Relaxed crystal structures

Pr3CuSi3 (Imm2), relaxed in r2SCAN+rVV10:
{"group": "Imm2", "cell": {"a": 4.028, "b": 4.358, "c": 18.257}, "sites": [["Pr", "2a", 0, 0, 0], ["Pr", "2a", 0, 0, 0.3693], ["Pr", "2b", 0, 0.5, 0.684], ["Cu", "2b", 0, 0.5, 0.2508], ["Si", "2a", 0, 0, 0.5471], ["Si", "2a", 0, 0, 0.819], ["Si", "2b", 0, 0.5, 0.1247]]}

Pr3CuSi3 (Imm2), relaxed in PBEsol:
{"group": "Imm2", "cell": {"a": 3.992, "b": 4.313, "c": 18.11}, "sites": [["Pr", "2a", 0, 0, 0], ["Pr", "2a", 0, 0, 0.3676], ["Pr", "2b", 0, 0.5, 0.6823], ["Cu", "2b", 0, 0.5, 0.2507], ["Si", "2a", 0, 0, 0.5452], ["Si", "2a", 0, 0, 0.8187], ["Si", "2b", 0, 0.5, 0.1244]]}

Rh2NbIn (I4/mmm), relaxed in r2SCAN+rVV10:
{"group": "I4/mmm", "cell": {"a": 4.14, "c": 7.41}, "sites": [["Rh", "4d", 0, 0.5, 0.25], ["Nb", "2a", 0, 0, 0], ["In", "2b", 0, 0, 0.5]]}

Rh2NbIn (Fm-3m), relaxed in r2SCAN+rVV10:
{"group": "Fm-3m", "cell": {"a": 6.363}, "sites": [["Rh", "8c", 0.25, 0.25, 0.25], ["Nb", "4a", 0, 0, 0], ["In", "4b", 0.5, 0.5, 0.5]]}

Si2BAs (I-42d), relaxed in r2SCAN+rVV10:
{"group": "I-42d", "cell": {"a": 5.076, "c": 10.023}, "sites": [["Si", "8d", 0.1879, 0.25, 0.125], ["B", "4a", 0, 0, 0], ["As", "4b", 0, 0, 0.5]]}

Nb2S (C2/m), relaxed in r2SCAN+rVV10:
{"group": "C2/m", "cell": {"a": 13.707, "b": 3.357, "c": 9.131, "beta": 93.24}, "sites": [["Nb", "4i", 0.0809, 0, 0.3888], ["Nb", "4i", 0.2109, 0, 0.1193], ["Nb", "4i", 0.2594, 0, 0.6233], ["Nb", "4i", 0.4112, 0, 0.344], ["S", "4i", 0.1499, 0, 0.8571], ["S", "4i", 0.4235, 0, 0.8138]]}

K3Hg8In3 (Immm), relaxed in r2SCAN+rVV10:
{"group": "Immm", "cell": {"a": 5.278, "b": 9.731, "c": 15.081}, "sites": [["K", "2a", 0, 0, 0], ["K", "4i", 0, 0, 0.2834], ["Hg", "8l", 0, 0.2985, 0.1472], ["Hg", "8l", 0, 0.351, 0.3418], ["In", "2d", 0.5, 0, 0.5], ["In", "4h", 0, 0.1716, 0.5]]}

Si2BAs (R3m), relaxed in r2SCAN+rVV10:
{"group": "R3m", "cell": {"a": 3.617, "c": 17.824}, "sites": [["Si", "3a", 0, 0, 0], ["B", "3a", 0, 0, 0.114], ["As", "3a", 0, 0, 0.4837], ["Si", "3a", 0, 0, 0.6167]]}
